Relaxed structures: Pm-3m YB6(110) on I4/mcm Zr2Si(101)

6 cells of YB6(110) on 5 of Zr2Si(101), with [001] along [10-1]; the film is strained by +3.6% and −4.5% in the plane and +1.4% along its normal. The learned potential PET-MAD placed the film on the substrate, for up to three pairs of terminations. DFT then relaxed up to 6 Å on each side of the interface, with the rest of the substrate held and the rest of the film rigid, and the same atoms of each slab alone.

The interface (144 B, 30 Si, 24 Y and 60 Zr atoms), relaxed in r2SCAN+rVV10:
258
Lattice="6.6733 5.2154 0 -13.5267 10.4308 0 0 0 35.84" pbc="T T F"
Zr 0.395 3.161 6.823
Zr -9.055 8.377 6.823
Zr -3.681 8.377 6.823
Zr 1.694 8.377 6.823
Zr -7.757 13.592 6.823
Si 0.421 0.385 7.036
Si -3.655 5.601 7.036
Si 1.72 5.601 7.036
Si -7.731 10.816 7.036
Si -2.356 10.816 7.036
Zr -6.328 6.293 7.521
Zr -0.954 6.293 7.521
Zr 4.421 6.293 7.521
Zr -10.404 11.508 7.521
Zr -5.03 11.508 7.521
Zr -2.208 3.783 8.725
Zr 3.167 3.783 8.725
Zr -11.659 8.998 8.725
Zr -6.284 8.998 8.725
Zr -0.91 8.998 8.725
Si -4.898 4.581 9.143
Si 0.476 4.581 9.143
Si 5.851 4.581 9.143
Si -8.974 9.796 9.143
Si -3.6 9.796 9.143
Zr 0.58 1.792 9.503
Zr -8.871 7.008 9.503
Zr -3.496 7.008 9.503
Zr 1.879 7.008 9.503
Zr -7.572 12.223 9.503
Zr -6.297 6.343 10.817
Zr -0.922 6.343 10.817
Zr 4.452 6.343 10.817
Zr -10.373 11.559 10.817
Zr -4.998 11.559 10.817
Si -0.828 3.555 11.198
Si 4.547 3.555 11.198
Si -10.279 8.771 11.198
Si -4.904 8.771 11.198
Si 0.471 8.771 11.198
Zr -3.517 4.331 11.583
Zr 1.858 4.331 11.583
Zr -7.593 9.546 11.583
Zr -2.218 9.546 11.583
Zr -6.294 14.762 11.583
Zr 0.553 1.755 12.875
Zr -8.887 6.97 12.868
Zr -3.511 6.961 12.946
Zr 1.859 6.976 12.91
Zr -7.602 12.179 12.866
Si -2.112 2.535 13.25
Si 3.244 2.54 13.207
Si -4.91 12.943 13.205
Si -6.191 7.748 13.3
Si -0.795 7.734 13.274
Zr 4.622 4.951 13.642
Zr -10.203 10.16 13.642
Zr -6.112 4.932 13.694
Zr -0.754 4.967 13.682
Zr -4.845 10.165 13.669
Zr -2.278 9.442 14.822
Zr -6.337 14.678 14.816
Zr -3.521 4.254 14.946
Zr 1.826 4.287 14.923
Zr -7.646 9.543 14.977
Si -7.501 6.732 15.307
Si -11.575 11.913 15.297
Si -6.269 11.978 15.304
Si 3.268 6.709 15.355
Si -2.179 6.701 15.455
Zr -8.943 12.706 15.6
Zr -3.568 12.813 15.599
Zr -0.728 2.357 15.665
Zr -4.865 7.502 15.845
Zr 0.547 7.56 15.838
Si -2.163 10.823 16.934
Si -12.921 10.806 16.965
Zr 4.627 4.916 17.074
Si 2.034 5.682 17.208
Zr -4.948 10.6 17.242
Zr -6.236 4.965 17.343
Zr -0.725 5.187 17.275
Si -3.495 5.449 17.319
Zr -10.341 10.23 17.406
Si -7.714 11.031 17.373
Zr 1.932 2.877 17.737
Zr -7.736 8.146 17.686
B -5.193 8.414 17.987
B -8.984 12.792 17.976
B -0.376 1.565 18.136
Zr -2.857 2.62 18.055
Zr -2.567 8.329 18.141
B -3.736 12.825 18.117
Zr -6.277 13.382 18.081
B 1.251 7.231 18.323
B -0.218 7.958 18.284
B -4.668 6.885 18.497
B -2.747 11.545 18.668
B -12.335 11.225 18.81
B 4.177 3.624 19.042
B -2.462 5.143 19.008
B -6.06 9.365 19.064
B -0.455 2.622 19.393
B -6.883 10.782 19.386
B -10.649 8.558 19.456
B -0.562 9.146 19.502
B 3.221 4.971 19.553
B 2.063 6.446 19.579
B -1.661 10.705 19.62
B -1.457 4.04 19.712
B -3.413 6.387 19.67
B -5.023 8.241 19.688
B -11.689 10.015 19.727
B -8.352 12.841 19.659
B -5.239 6.481 20.238
B -6.633 5.467 20.273
B -8.606 10.974 20.293
B 0.257 3.914 20.368
B 1.643 4.919 20.394
B -9.97 9.923 20.359
B -6.698 12.613 20.436
B -1.816 2.446 20.549
B 3.568 6.561 20.512
Y 5.867 5.038 20.565
Y -0.711 6.577 20.613
B -3.274 8.086 20.552
B -1.982 9.167 20.596
Y -4.346 10.906 20.629
B -5.392 13.681 20.564
Y 2.675 2.106 20.758
Y -4.191 3.937 20.8
Y -7.584 8.247 20.924
B -0.224 2.46 21.244
B -7.097 11.061 21.183
B 2.033 6.369 21.346
B -3.799 6.618 21.335
B -4.83 7.924 21.338
B -10.428 8.464 21.252
B -0.367 9.287 21.282
B -8.2 12.357 21.3
B -1.206 3.832 21.411
B 3.107 5.062 21.355
B -11.392 9.851 21.421
B -1.39 10.645 21.351
B 0.388 1.601 22.535
B -9.764 7.653 22.538
B -6.454 10.27 22.527
B 3.721 4.193 22.585
B -1.928 4.594 22.637
B -3.075 5.895 22.599
B 1.361 7.162 22.6
B 0.32 8.541 22.568
B -5.413 8.856 22.587
B -12.048 10.684 22.639
B -1.991 11.525 22.603
B -8.769 13.215 22.603
B -0.112 0.153 23.434
Y -2.317 8.882 23.387
B -4.915 10.37 23.414
B -3.567 11.425 23.433
Y -5.803 13.193 23.408
B 1.879 1.723 23.494
B 3.222 2.752 23.482
B 5.238 4.286 23.451
B -3.488 4.448 23.485
B -1.538 6.072 23.47
Y 4.056 6.897 23.549
B -0.175 7.087 23.462
B -8.254 7.793 23.481
B 1.833 8.645 23.472
B -6.928 8.839 23.489
Y 0.79 4.377 23.679
Y -5.8 6.176 23.725
Y -9.301 10.462 23.718
B 0.355 1.588 24.337
B 3.692 4.195 24.337
B -1.99 4.598 24.342
B -3.041 5.934 24.337
B 1.347 7.206 24.342
B -9.775 7.672 24.337
B 0.295 8.542 24.337
B -5.387 8.944 24.342
B -6.438 10.28 24.337
B -12.12 10.683 24.342
B -2.05 11.552 24.342
B -8.783 13.29 24.342
B -0.287 2.409 25.572
B -1.35 3.769 25.573
B 3.05 5.016 25.572
B 1.987 6.377 25.573
B -3.684 6.755 25.572
B -4.747 8.116 25.573
B -10.417 8.493 25.572
B -0.347 9.363 25.572
B -11.48 9.854 25.573
B -1.41 10.723 25.573
B -7.08 11.101 25.572
B -8.143 12.462 25.573
Y 2.573 2.226 26.392
B -1.82 2.305 26.396
B 0.181 3.868 26.397
Y -4.16 3.965 26.392
Y 5.91 4.834 26.392
B 1.517 4.913 26.396
B -6.553 5.606 26.397
B 3.517 6.475 26.397
Y -0.824 6.572 26.392
B -5.216 6.651 26.396
B -3.216 8.214 26.397
Y -7.557 8.311 26.392
B -1.88 9.259 26.396
B -9.949 9.952 26.397
Y -4.22 10.919 26.392
B -8.613 10.998 26.396
B -6.613 12.56 26.397
B -5.276 13.605 26.396
B -0.281 2.398 27.32
B -1.358 3.776 27.317
B 3.055 5.006 27.32
B 1.979 6.384 27.317
B -3.678 6.744 27.32
B -4.755 8.123 27.317
B -10.411 8.483 27.32
B -0.341 9.352 27.32
B -11.488 9.861 27.317
B -1.418 10.73 27.317
B -7.075 11.09 27.32
B -8.151 12.469 27.317
B 0.329 1.617 28.656
B 3.666 4.224 28.656
B -1.972 4.56 28.652
B -3.068 5.963 28.656
B 1.365 7.168 28.652
B -9.801 7.701 28.656
B 0.269 8.571 28.656
B -5.368 8.906 28.652
B -6.464 10.309 28.656
B -12.101 10.645 28.652
B -2.032 11.514 28.652
B -8.765 13.252 28.652
Y 0.84 4.395 28.867
Y -5.893 6.134 28.867
Y 4.177 7.003 28.867
Y -2.557 8.742 28.867
Y -9.29 10.48 28.867
Y -5.953 13.088 28.867
B 1.935 1.742 29.118
B 3.157 2.693 29.113
B -3.576 4.431 29.113
B 5.272 4.35 29.118
B 6.494 5.301 29.113
B -1.461 6.089 29.118
B -0.239 7.039 29.113
B -8.195 7.827 29.118
B 1.875 8.696 29.118
B -6.972 8.777 29.113
B -4.858 10.435 29.118
B -3.636 11.385 29.113

The strained slab of Pm-3m YB6(110) alone (144 B and 24 Y atoms), relaxed in r2SCAN+rVV10:
168
Lattice="6.6733 5.2154 0 -13.5267 10.4308 0 0 0 24" pbc="T T F"
B -5.356 8.899 6.468
B 0.213 1.787 6.87
B 3.673 4.239 6.934
B 1.142 7.477 6.899
B -9.873 7.791 6.878
B 0.233 8.634 6.889
B -12.401 11.053 6.941
B -2.294 11.846 6.868
B -8.943 13.498 6.886
B -4.44 7.723 7.106
B -6.177 9.946 7.26
B -2.589 5.368 7.589
B -0.584 2.794 7.811
B -8.166 12.487 7.835
B 2.918 5.194 7.936
B 1.869 6.535 7.922
B -3.562 6.602 7.91
B -10.605 8.73 7.906
B -0.514 9.576 7.9
B -11.648 10.073 7.93
B -1.562 10.909 7.894
B -1.646 4.147 8.007
B -7.092 11.115 8.012
B -5.236 8.74 8.169
Y 2.382 2.43 8.426
Y 5.75 5.069 8.435
Y -7.899 8.432 8.583
Y -4.287 11.252 8.591
Y -4.495 3.997 8.691
B -5.335 6.873 8.679
Y -0.785 6.888 8.687
B -3.407 8.374 8.681
B -1.999 2.539 8.84
B 0.003 4.103 8.844
B 1.375 5.101 8.842
B -6.707 5.821 8.782
B 3.375 6.662 8.849
B -2.053 9.453 8.775
B -10.107 10.151 8.833
B -8.714 11.137 8.817
B -6.727 12.691 8.818
B -5.435 13.808 8.827
B -0.459 2.626 9.639
B -3.838 6.934 9.628
B -8.277 12.623 9.648
B -1.517 3.978 9.734
B 2.898 5.207 9.707
B 1.842 6.557 9.693
B -4.879 8.272 9.713
B -10.581 8.691 9.679
B -0.517 9.567 9.672
B -11.633 10.04 9.703
B -1.572 10.912 9.67
B -7.232 11.287 9.749
B 0.19 1.772 10.905
B -3.222 6.135 10.938
B 1.18 7.38 10.94
B -9.944 7.857 10.934
B 0.118 8.74 10.937
B -12.285 10.855 10.95
B -2.215 11.721 10.938
B -8.951 13.464 10.906
B 3.524 4.38 10.951
B -2.161 4.776 10.977
B -5.524 9.081 10.984
B -6.593 10.449 10.968
B -0.289 0.322 11.808
B 1.705 1.881 11.814
B 3.056 2.92 11.808
B 5.05 4.478 11.812
Y 0.652 4.554 11.776
B -3.69 4.674 11.813
B -1.697 6.234 11.818
Y -6.038 6.325 11.799
Y 4.007 7.171 11.788
B -0.35 7.275 11.81
B -8.421 7.96 11.815
B 1.646 8.836 11.815
B -7.072 9 11.815
B -5.077 10.56 11.821
Y -9.435 10.672 11.8
B -3.743 11.618 11.813
Y -6.156 13.23 11.794
Y -2.735 8.907 11.873
B 0.182 1.768 12.69
B 3.519 4.376 12.69
B -2.163 4.778 12.695
B -3.215 6.114 12.69
B 1.173 7.386 12.695
B -9.948 7.853 12.69
B 0.122 8.722 12.69
B -5.56 9.124 12.695
B -6.611 10.46 12.69
B -12.293 10.863 12.695
B -2.223 11.732 12.695
B -8.957 13.471 12.695
B -0.46 2.589 13.925
B -1.523 3.95 13.926
B 2.876 5.197 13.925
B 1.813 6.558 13.926
B -3.857 6.935 13.925
B -4.92 8.296 13.926
B -10.59 8.674 13.925
B -0.52 9.543 13.925
B -11.653 10.035 13.926
B -1.583 10.904 13.926
B -7.253 11.281 13.925
B -8.317 12.642 13.926
Y 2.4 2.407 14.745
B -1.993 2.486 14.749
Y -4.333 4.145 14.745
Y 5.736 5.014 14.745
B 1.344 5.093 14.749
B -5.39 6.832 14.749
Y -0.997 6.753 14.745
Y -7.73 8.491 14.745
B -2.053 9.439 14.749
Y -4.394 11.099 14.745
B -8.786 11.178 14.749
B -5.45 13.786 14.749
B 0.007 4.048 14.75
B -6.726 5.787 14.75
B 3.344 6.656 14.75
B -3.389 8.394 14.75
B -10.123 10.133 14.75
B -6.786 12.741 14.75
B -0.455 2.578 15.673
B -1.531 3.957 15.67
B 2.882 5.186 15.673
B 1.805 6.564 15.67
B -3.851 6.925 15.673
B -4.928 8.303 15.67
B -10.585 8.663 15.673
B -0.515 9.532 15.673
B -11.661 10.042 15.67
B -1.591 10.911 15.67
B -7.248 11.271 15.673
B -8.325 12.649 15.67
B 0.156 1.797 17.01
B 3.492 4.405 17.01
B -2.145 4.74 17.005
B -3.241 6.143 17.01
B 1.192 7.348 17.005
B -9.974 7.882 17.01
B 0.096 8.751 17.01
B -5.541 9.086 17.005
B -6.638 10.489 17.01
B -12.275 10.825 17.005
B -2.205 11.694 17.005
B -8.938 13.433 17.005
Y 0.667 4.576 17.22
Y -6.066 6.314 17.22
Y 4.003 7.183 17.22
Y -2.73 8.922 17.22
Y -9.463 10.661 17.22
Y -6.127 13.268 17.22
B 1.762 1.923 17.471
B 2.984 2.873 17.467
B 5.099 4.531 17.471
B -3.749 4.612 17.467
B 6.321 5.481 17.467
B -1.635 6.269 17.471
B -0.412 7.219 17.467
B -8.368 8.008 17.471
B 1.702 8.877 17.471
B -7.146 8.958 17.467
B -5.031 10.615 17.471
B -3.809 11.566 17.467

The interface (144 B, 30 Si, 24 Y and 60 Zr atoms), relaxed in r2SCAN+rVV10:
258
Lattice="6.6733 5.2154 0 -13.5267 10.4308 0 0 0 38.4" pbc="T T F"
Zr 0.395 3.161 7.583
Zr -9.055 8.377 7.583
Zr -3.681 8.377 7.583
Zr 1.694 8.377 7.583
Zr -7.757 13.592 7.583
Si 0.421 0.385 7.795
Si -3.655 5.601 7.795
Si 1.72 5.601 7.795
Si -7.731 10.816 7.795
Si -2.356 10.816 7.795
Zr -6.328 6.293 8.28
Zr -0.954 6.293 8.28
Zr 4.421 6.293 8.28
Zr -10.404 11.508 8.28
Zr -5.03 11.508 8.28
Zr -2.208 3.783 9.485
Zr 3.167 3.783 9.485
Zr -11.659 8.998 9.485
Zr -6.284 8.998 9.485
Zr -0.91 8.998 9.485
Si -4.898 4.581 9.903
Si 0.476 4.581 9.903
Si 5.851 4.581 9.903
Si -8.974 9.796 9.903
Si -3.6 9.796 9.903
Zr 0.58 1.792 10.263
Zr -8.871 7.008 10.263
Zr -3.496 7.008 10.263
Zr 1.879 7.008 10.263
Zr -7.572 12.223 10.263
Zr -6.297 6.343 11.577
Zr -0.922 6.343 11.577
Zr 4.452 6.343 11.577
Zr -10.373 11.559 11.577
Zr -4.998 11.559 11.577
Si -0.828 3.555 11.958
Si 4.547 3.555 11.958
Si -10.279 8.771 11.958
Si -4.904 8.771 11.958
Si 0.471 8.771 11.958
Zr -3.517 4.331 12.343
Zr 1.858 4.331 12.343
Zr -7.593 9.546 12.343
Zr -2.218 9.546 12.343
Zr -6.294 14.762 12.343
Zr 0.537 1.77 13.633
Zr 1.843 6.978 13.629
Zr -7.582 12.184 13.611
Zr -8.893 6.965 13.696
Zr -3.526 6.977 13.688
Si -2.14 2.537 14.01
Si -4.902 12.946 14.021
Si -10.266 12.952 13.963
Si -6.192 7.719 14.057
Si -0.836 7.745 14.071
Zr -0.749 4.952 14.401
Zr 4.635 4.964 14.358
Zr -10.214 10.16 14.408
Zr -4.8 10.154 14.43
Zr -6.138 4.944 14.464
Zr 1.833 4.278 15.548
Zr -3.563 4.299 15.693
Zr -7.648 9.482 15.652
Zr -6.316 14.764 15.661
Zr -2.26 9.521 15.768
Si 1.922 1.563 16.027
Si 3.243 6.676 16.019
Si -2.131 6.699 16.093
Si -6.216 11.915 16.08
Si -7.518 6.728 16.194
Zr -8.906 12.781 16.355
Zr -0.784 2.409 16.47
Zr -3.578 12.792 16.485
Zr -4.845 7.509 16.601
Zr 0.524 7.528 16.612
Zr -10.283 10.274 17.703
Si 1.975 5.522 17.821
Si -7.621 10.941 17.856
Si 0.558 0.636 18.019
Zr -6.107 4.951 18.012
Zr -0.721 5.069 17.971
Zr 4.634 5.139 18.028
Si -3.439 5.598 18.127
Zr -4.931 10.335 18.21
Si -2.244 11.066 18.222
Zr -3.506 2.81 18.346
Zr -2.177 8.038 18.449
Zr -6.59 13.486 18.354
Zr 2.323 2.76 18.517
Zr -7.487 8.222 18.601
B 6.587 5.179 19.938
B -0.225 7.042 19.905
B 1.013 8.111 19.904
B 1.239 0.986 20.014
B -2.373 5.606 19.971
B -3.716 4.61 20.06
B 4.437 3.637 20.163
B -3.523 11.296 20.154
Y -0.95 2.612 20.278
B -8.945 7.078 20.257
Y -4.755 7.182 20.423
Y 2.123 5.401 20.525
Y -11.119 8.659 20.514
B -5.714 9.707 20.482
B -0.734 5.529 20.605
Y -8.004 11.363 20.556
B 3.261 2.713 20.687
B 5.016 5.193 20.666
B 2.594 8.241 20.696
Y -1.237 9.863 20.712
B -5.122 11.271 20.716
B -10.773 11.535 20.736
B -7.434 14.16 20.711
B 1.616 2.476 20.842
B -5.261 4.362 20.753
B -1.74 7.017 20.752
B -6.924 8.807 20.812
B -4.062 9.822 20.793
B -8.56 8.596 20.879
B -7.443 7.255 20.976
B -0.105 4.75 22.035
B 4.377 5.992 22.049
B 0.969 3.316 22.144
B 3.238 7.403 22.061
B -10.208 10.795 22.142
B -5.73 12.053 22.119
B -6.861 13.431 22.127
B -5.744 5.077 22.198
B -2.316 7.722 22.169
B -3.437 9.093 22.171
B -9.161 9.415 22.197
B -6.798 6.471 22.265
Y 0.395 0.462 22.64
Y -2.93 4.946 22.604
B -1.888 2.252 22.945
Y 0.458 7.577 22.916
B -0.562 3.308 22.994
B 1.433 4.849 23.002
B 2.804 5.907 22.997
B -3.883 7.604 23.043
B -7.306 11.951 23.044
B -5.331 13.527 23.033
B -5.226 6.553 23.072
B -1.911 9.184 23.123
B -10.682 9.371 23.09
B -8.67 10.905 23.067
Y -2.917 11.87 23.073
Y 3.877 3.229 23.238
B -0.563 10.226 23.18
Y -6.198 9.275 23.281
B -0.098 4.772 23.841
B 4.358 6.007 23.836
B 0.966 3.407 23.887
B -5.673 5.107 23.942
B 3.282 7.36 23.853
B -2.377 7.707 23.922
B -3.447 9.059 23.927
B -9.14 9.473 23.933
B -10.201 10.847 23.903
B -5.772 12.064 23.889
B -6.85 13.415 23.894
B -6.722 6.473 23.983
B 5.017 5.208 25.137
B -0.672 5.589 25.147
B 1.648 2.61 25.166
B -5.03 4.311 25.179
B -1.724 6.934 25.184
B -7.375 7.32 25.193
B 2.69 8.175 25.158
B -8.46 8.677 25.178
B -4.057 9.909 25.177
B -5.115 11.282 25.164
B -10.805 11.682 25.161
B -7.453 14.266 25.159
B 3.213 2.698 26.049
B -3.52 4.437 26.049
B 6.549 5.306 26.049
B -0.184 7.044 26.049
B -6.917 8.783 26.049
B -3.58 11.39 26.049
B 1.212 1.134 26.052
B 4.549 3.741 26.052
B -2.185 5.48 26.052
B -8.918 7.218 26.052
B 1.152 8.088 26.052
B -5.581 9.826 26.052
Y -1.13 2.812 26.339
Y 2.207 5.419 26.339
Y -4.527 7.158 26.339
Y -11.26 8.896 26.339
Y -1.19 9.766 26.339
Y -7.923 11.504 26.339
B 1.692 2.588 26.911
B -5.041 4.327 26.911
B 5.029 5.196 26.911
B -0.656 5.594 26.913
B -1.704 6.935 26.911
B -7.389 7.332 26.913
B 2.681 8.201 26.913
B -8.438 8.673 26.911
B -4.052 9.94 26.913
B -5.101 11.281 26.911
B -10.786 11.678 26.913
B -7.449 14.286 26.913
B 1.047 3.421 28.135
B -0.002 4.763 28.134
B -5.686 5.16 28.135
B 4.384 6.029 28.135
B -6.736 6.501 28.134
B 3.334 7.371 28.134
B -2.35 7.768 28.135
B -3.399 9.109 28.134
B -9.083 9.506 28.135
B -10.133 10.848 28.134
B -5.746 12.114 28.135
B -6.796 13.455 28.134
B -1.818 2.265 28.996
B -0.478 3.312 28.997
B 1.518 4.873 28.996
B 2.858 5.92 28.997
B -5.215 6.612 28.996
B -3.875 7.658 28.997
B -1.878 9.219 28.996
B -10.608 9.397 28.997
B -0.538 10.266 28.997
B -8.612 10.958 28.996
B -7.272 12.004 28.997
B -5.275 13.566 28.996
Y 0.54 0.618 29.306
Y 3.877 3.226 29.306
Y -2.856 4.965 29.306
Y 0.48 7.572 29.306
Y -6.253 9.311 29.306
Y -2.916 11.918 29.306
B 1.032 3.438 29.907
B 0.008 4.75 29.902
B -5.701 5.177 29.907
B 4.369 6.046 29.907
B -6.726 6.488 29.902
B 3.344 7.357 29.902
B -2.364 7.784 29.907
B -3.389 9.096 29.902
B -9.098 9.523 29.907
B -10.122 10.834 29.902
B -5.761 12.13 29.907
B -6.786 13.442 29.902
B 1.765 2.49 30.914
B -4.968 4.228 30.914
B 5.102 5.097 30.914
B -0.732 5.692 30.91
B -1.631 6.836 30.914
B -7.466 7.431 30.91
B 2.604 8.3 30.91
B -8.365 8.574 30.914
B -4.129 10.038 30.91
B -5.028 11.182 30.914
B -10.862 11.777 30.91
B -7.526 14.384 30.91

The strained slab of Pm-3m YB6(110) alone (144 B and 24 Y atoms), relaxed in r2SCAN+rVV10:
168
Lattice="6.6733 5.2154 0 -13.5267 10.4308 0 0 0 24" pbc="T T F"
B -0.059 0.151 6.73
B 1.166 1.104 6.736
B 3.278 2.759 6.73
B 4.503 3.712 6.736
B -3.463 4.492 6.736
B -2.238 5.445 6.728
B -0.126 7.1 6.736
B -8.962 7.188 6.736
B 1.099 8.053 6.728
B -6.852 8.845 6.73
B -5.626 9.796 6.736
B -3.515 11.453 6.73
Y -1.149 2.802 6.915
Y 2.188 5.409 6.915
Y -4.545 7.15 6.915
Y -11.277 8.887 6.915
Y -1.208 9.758 6.915
Y -7.94 11.494 6.915
B 1.671 2.639 7.132
B -5.073 4.371 7.131
B 5.008 5.247 7.132
B -0.631 5.564 7.131
B -1.736 6.978 7.131
B -7.353 7.311 7.132
B 2.706 8.172 7.131
B -8.459 8.725 7.132
B -4.017 9.919 7.132
B -5.122 11.332 7.132
B -10.751 11.656 7.132
B -7.415 14.264 7.132
B 1.072 3.407 8.507
B -0.024 4.802 8.508
B -5.663 5.145 8.508
B 4.409 6.015 8.507
B -6.754 6.544 8.508
B 3.312 7.41 8.508
B -2.326 7.753 8.508
B -3.417 9.152 8.508
B -9.061 9.49 8.508
B -10.155 10.887 8.508
B -5.724 12.098 8.508
B -6.818 13.494 8.508
B -1.82 2.276 9.418
B -0.467 3.328 9.423
B 1.517 4.884 9.418
B 2.869 5.935 9.423
B -5.212 6.619 9.418
B -3.865 7.679 9.423
B -1.875 9.227 9.418
B -10.602 9.412 9.422
B -0.529 10.287 9.423
B -8.615 10.963 9.419
B -7.266 12.02 9.422
B -5.279 13.571 9.419
Y 0.528 0.611 9.466
Y 3.864 3.218 9.466
Y -2.811 4.998 9.466
Y 0.526 7.606 9.467
Y -6.259 9.301 9.468
Y -2.922 11.909 9.467
B 1.063 3.427 10.264
B -0.007 4.79 10.264
B -5.668 5.166 10.264
B 4.4 6.034 10.264
B -6.739 6.528 10.265
B 3.329 7.397 10.264
B -2.332 7.773 10.264
B -3.402 9.136 10.265
B -9.07 9.509 10.265
B -10.141 10.871 10.264
B -5.734 12.116 10.265
B -6.805 13.479 10.264
B 1.707 2.626 11.523
B -5.026 4.365 11.523
B 5.044 5.234 11.523
B -0.626 5.61 11.523
B -1.689 6.972 11.523
B -7.358 7.349 11.523
B 2.711 8.217 11.523
B -8.424 8.71 11.523
B -4.022 9.956 11.523
B -5.087 11.318 11.523
B -10.757 11.694 11.522
B -7.42 14.302 11.523
B -0.095 0.122 12.399
B 1.241 1.165 12.402
B 3.242 2.73 12.399
B 4.578 3.773 12.402
B -3.491 4.468 12.399
B -2.155 5.511 12.402
B -0.155 7.076 12.399
B -8.889 7.25 12.402
B 1.181 8.119 12.402
B -6.888 8.814 12.399
B -5.552 9.858 12.402
B -3.551 11.422 12.399
Y -1.101 2.843 12.689
Y 2.236 5.451 12.689
Y -4.497 7.19 12.689
Y -11.231 8.928 12.689
Y -1.161 9.797 12.689
Y -7.894 11.536 12.689
B 1.721 2.62 13.262
B -5.012 4.359 13.262
B 5.058 5.228 13.262
B -0.627 5.625 13.263
B -1.675 6.966 13.262
B -7.36 7.364 13.263
B 2.71 8.233 13.263
B -8.409 8.705 13.262
B -4.023 9.972 13.263
B -5.072 11.312 13.262
B -10.757 11.71 13.263
B -7.42 14.318 13.263
B 1.076 3.453 14.485
B 0.027 4.795 14.484
B -5.657 5.192 14.485
B 4.413 6.061 14.485
B -6.707 6.533 14.484
B 3.363 7.402 14.484
B -2.32 7.799 14.485
B -3.37 9.141 14.484
B -9.054 9.538 14.485
B -10.103 10.879 14.484
B -5.717 12.145 14.485
B -6.767 13.487 14.484
B -1.789 2.297 15.347
B -0.449 3.344 15.347
B 1.548 4.905 15.347
B 2.888 5.951 15.347
B -5.186 6.643 15.347
B -3.846 7.69 15.347
B -1.849 9.251 15.347
B -10.579 9.428 15.347
B -0.509 10.297 15.347
B -8.582 10.989 15.347
B -7.242 12.036 15.347
B -5.246 13.597 15.347
Y 0.569 0.65 15.656
Y 3.906 3.258 15.656
Y -2.827 4.996 15.656
Y 0.509 7.604 15.656
Y -6.224 9.342 15.656
Y -2.887 11.95 15.656
B 1.062 3.47 16.257
B 0.037 4.781 16.252
B -5.672 5.208 16.257
B 4.398 6.077 16.257
B -6.697 6.52 16.252
B 3.373 7.389 16.252
B -2.335 7.816 16.257
B -3.36 9.127 16.252
B -9.068 9.554 16.257
B -10.093 10.866 16.252
B -5.732 12.162 16.257
B -6.757 13.473 16.252
B 1.794 2.521 17.264
B -4.04 3.116 17.26
B -4.939 4.26 17.264
B 5.131 5.129 17.264
B -0.703 5.724 17.26
B -1.602 6.867 17.264
B -7.437 7.462 17.26
B -8.336 8.606 17.264
B -4.1 10.07 17.26
B -4.999 11.214 17.264
B -10.833 11.808 17.26
B -7.497 14.416 17.26
